Relaxed surfaces of MgSb2Se4 (Pnma)

Miller indices refer to the conventional cell with roughly a = 12.0 Å, b = 4.0 Å, c = 14.9 Å. A slab's termination, or an adsorbate's site, needn't be the most stable one. Unless it was free, the lattice is the bulk crystal's, which may come from another functional.

A (001) slab (4 Mg, 8 Sb and 16 Se atoms), relaxed in r2SCAN:
28
Lattice="3.9984 0 0 0 12.0686 0 0 0 29.4586" pbc="T T F"
Se 1 3.53 7.123
Se 2.999 6.919 7.558
Mg 2.999 2.362 8.37
Sb 1 5.606 8.668
Se 1 0.524 9.261
Sb 2.999 10.272 10.117
Se 2.999 3.445 10.76
Se 1 8.616 10.953
Sb 1 1.783 11.561
Se 2.999 11.532 12.365
Sb 2.999 6.566 12.729
Mg 1 9.86 13.389
Se 1 5.057 13.619
Se 2.999 8.4 14.499
Se 2.999 2.366 14.96
Se 1 11.091 15.84
Mg 1 3.826 16.069
Sb 2.999 0.532 16.729
Se 2.999 5.498 17.093
Sb 1 7.817 17.897
Se 1 2.582 18.506
Se 2.999 9.479 18.698
Sb 2.999 4.238 19.341
Se 1 6.558 20.197
Sb 1 11.64 20.79
Mg 2.999 8.396 21.089
Se 2.999 0.885 21.901
Se 1 9.564 22.336

A (001) slab (4 Mg, 8 Sb and 16 Se atoms), relaxed in r2SCAN:
28
Lattice="3.9984 0 0 0 12.0686 0 0 0 31.3973" pbc="T T F"
Sb 1 7.743 7.364
Se 2.999 9.456 7.884
Se 1 6.468 9.494
Sb 1 11.484 9.8
Mg 2.999 8.069 10.498
Se 2.999 1.001 10.561
Se 1 9.663 11.547
Se 1 3.646 12.032
Se 2.999 6.984 12.991
Mg 2.999 2.191 13.096
Sb 1 5.433 13.834
Se 1 0.482 14.15
Sb 2.999 10.307 14.976
Se 2.999 3.393 15.527
Se 1 8.676 15.87
Sb 1 1.762 16.422
Se 2.999 11.586 17.247
Sb 2.999 6.636 17.563
Mg 1 9.877 18.302
Se 1 5.085 18.406
Se 2.999 8.423 19.365
Se 2.999 2.405 19.851
Se 1 11.068 20.836
Mg 1 3.999 20.899
Sb 2.999 0.584 21.597
Se 2.999 5.6 21.903
Se 1 2.612 23.513
Sb 2.999 4.325 24.034

A (101) slab (8 Mg, 16 Sb and 32 Se atoms), relaxed in r2SCAN:
56
Lattice="3.9984 0 0 0 19.7108 0 0 0 38.3049" pbc="T T F"
Se 1 7.763 7.143
Sb 2.999 7.749 8.85
Se 2.999 10.26 9.435
Se 1 13.028 10.449
Mg 1 10.267 11.133
Sb 2.999 14.648 11.081
Se 1 17.44 11.642
Se 1 7.637 11.846
Sb 2.999 19.079 12.45
Se 2.999 10.635 13.204
Sb 2.999 8.062 13.622
Se 2.999 14.471 13.635
Se 1 1.509 13.792
Mg 1 16.184 14.1
Mg 2.999 3.213 14.69
Se 2.999 18.104 14.828
Se 1 4.993 14.929
Sb 1 11.434 15.431
Se 1 8.899 15.935
Sb 1 0.368 16.16
Se 1 15.138 16.619
Se 2.999 2.036 17.037
Se 2.999 11.809 17.307
Sb 1 4.759 17.488
Mg 2.999 9.156 17.802
Se 2.999 6.373 18.121
Sb 2.999 15.429 18.356
Se 2.999 17.976 18.633
Se 1 9.125 19.672
Sb 1 11.671 19.949
Se 1 1.016 20.184
Mg 1 17.944 20.503
Sb 2.999 2.631 20.817
Se 1 15.291 20.998
Se 1 5.353 21.268
Se 2.999 11.962 21.686
Sb 2.999 7.021 22.145
Se 2.999 18.201 22.37
Sb 2.999 15.666 22.873
Se 2.999 2.396 23.376
Se 1 8.997 23.477
Mg 1 4.177 23.615
Mg 2.999 10.916 24.205
Se 2.999 5.88 24.513
Se 1 12.629 24.67
Sb 1 19.038 24.683
Se 1 16.465 25.101
Sb 1 8.022 25.855
Se 2.999 19.463 26.459
Se 2.999 9.66 26.663
Sb 1 12.452 27.224
Mg 2.999 16.833 27.172
Se 2.999 14.073 27.856
Se 1 16.84 28.87
Sb 1 19.351 29.455
Se 2.999 19.337 31.162

A (102) slab (8 Mg, 16 Sb and 32 Se atoms), relaxed in r2SCAN with the first 26 atoms held:
56
Lattice="3.9984 0 0 0 28.731 0 0 0 26.7524" pbc="T T F"
Mg 1 15.37 11.09
Se 2.999 17.353 11.121
Se 2.999 13.536 11.211
Sb 1 2.724 11.383
Se 1 6.535 11.394
Sb 1 24.21 11.48
Se 2.999 25.967 11.578
Sb 1 19.67 11.687
Se 2.999 9.714 11.828
Se 2.999 21.535 11.804
Se 1 0.228 11.894
Se 2.999 3.537 12.944
Sb 2.999 7.409 13.046
Sb 1 11.183 13.706
Se 1 15.055 13.808
Se 1 8.878 14.924
Se 2.999 18.364 14.858
Se 1 25.788 14.949
Sb 2.999 27.653 15.065
Se 1 21.356 15.174
Sb 2.999 23.113 15.273
Se 2.999 12.057 15.358
Sb 2.999 15.868 15.369
Se 1 5.056 15.541
Se 1 1.239 15.631
Mg 2.999 3.222 15.662
Se 1 5.122 7.026
Sb 1 1.105 7.361
Se 2.999 8.286 8.316
Se 1 15.677 8.335
Se 1 27.533 8.359
Se 1 11.234 8.543
Sb 2.999 17.492 8.543
Sb 2.999 5.752 8.644
Sb 2.999 12.962 8.716
Se 2.999 2.099 8.827
Se 1 23.636 8.973
Se 1 19.917 9.06
Mg 2.999 21.889 9.251
Mg 1 8.823 10.001
Mg 2.999 28.278 10.073
Mg 1 19.045 16.679
Mg 2.999 9.769 16.752
Mg 1 25.434 17.501
Se 2.999 27.406 17.693
Se 2.999 23.687 17.779
Se 1 16.493 17.925
Sb 1 5.63 18.037
Sb 1 12.84 18.108
Sb 1 1.1 18.209
Se 2.999 7.358 18.21
Se 2.999 2.915 18.418
Se 1 10.306 18.436
Se 2.999 19.79 18.394
Sb 2.999 17.487 19.392
Se 2.999 13.47 19.726

A (103) slab (12 Mg, 24 Sb and 48 Se atoms), relaxed in r2SCAN with the first 62 atoms held:
84
Lattice="3.9984 0 0 0 39.4173 0 0 0 33.382" pbc="T T F"
Sb 2.999 22.563 11.495
Se 1 20.815 11.689
Sb 1 10.539 11.931
Se 2.999 17.811 11.875
Se 1 38.853 11.964
Se 2.999 35.849 12.15
Sb 1 34.101 12.344
Se 2.999 2.872 12.45
Sb 2.999 15.435 12.793
Se 2.999 27.28 13.129
Se 2.999 31.516 13.108
Sb 1 29.658 13.303
Se 2.999 11.675 13.415
Mg 1 25.319 13.428
Se 1 8.468 13.516
Mg 1 18.733 13.465
Se 2.999 23.53 13.852
Se 1 4.802 14.759
Mg 2.999 9.599 15.145
Se 2.999 19.864 15.095
Mg 2.999 3.013 15.182
Se 1 16.657 15.195
Sb 2.999 38.092 15.308
Se 1 1.052 15.481
Se 1 36.233 15.503
Sb 1 12.897 15.817
Se 1 25.46 16.161
Sb 2.999 33.649 16.266
Se 1 31.9 16.461
Se 2.999 28.897 16.647
Se 1 10.521 16.735
Sb 2.999 17.793 16.679
Sb 1 21.625 16.703
Se 2.999 7.517 16.921
Sb 1 5.769 17.116
Se 2.999 13.958 17.221
Sb 2.999 26.52 17.565
Se 2.999 3.184 17.879
Se 2.999 38.365 17.901
Sb 1 1.326 18.074
Se 2.999 22.76 18.187
Mg 1 29.818 18.237
Mg 1 36.404 18.2
Se 1 19.553 18.287
Se 2.999 34.615 18.623
Se 1 15.887 19.53
Mg 2.999 20.684 19.917
Se 2.999 30.949 19.866
Mg 2.999 14.099 19.954
Se 1 27.742 19.967
Sb 2.999 9.76 20.079
Se 1 7.901 20.274
Se 1 12.138 20.253
Sb 1 23.982 20.589
Se 1 36.545 20.932
Sb 2.999 5.317 21.038
Se 1 3.568 21.232
Se 2.999 0.565 21.418
Se 1 21.606 21.507
Sb 2.999 28.878 21.451
Se 2.999 18.603 21.693
Sb 1 16.854 21.887
Sb 1 38.831 7.329
Se 2.999 0.749 8.513
Se 1 36.799 8.766
Se 1 33.11 9.965
Mg 2.999 37.878 10.311
Mg 2.999 31.439 10.535
Sb 2.999 26.998 10.566
Se 1 25.166 10.662
Se 1 29.453 10.666
Sb 1 1.798 11.087
Se 1 14.492 11.328
Se 2.999 24.925 22.054
Sb 2.999 37.619 22.295
Se 2.999 9.964 22.716
Se 2.999 14.251 22.72
Mg 1 7.978 22.847
Sb 1 12.419 22.816
Mg 1 1.539 23.071
Se 2.999 6.308 23.417
Se 2.999 2.618 24.616
Se 1 38.668 24.869
Sb 2.999 0.586 26.053
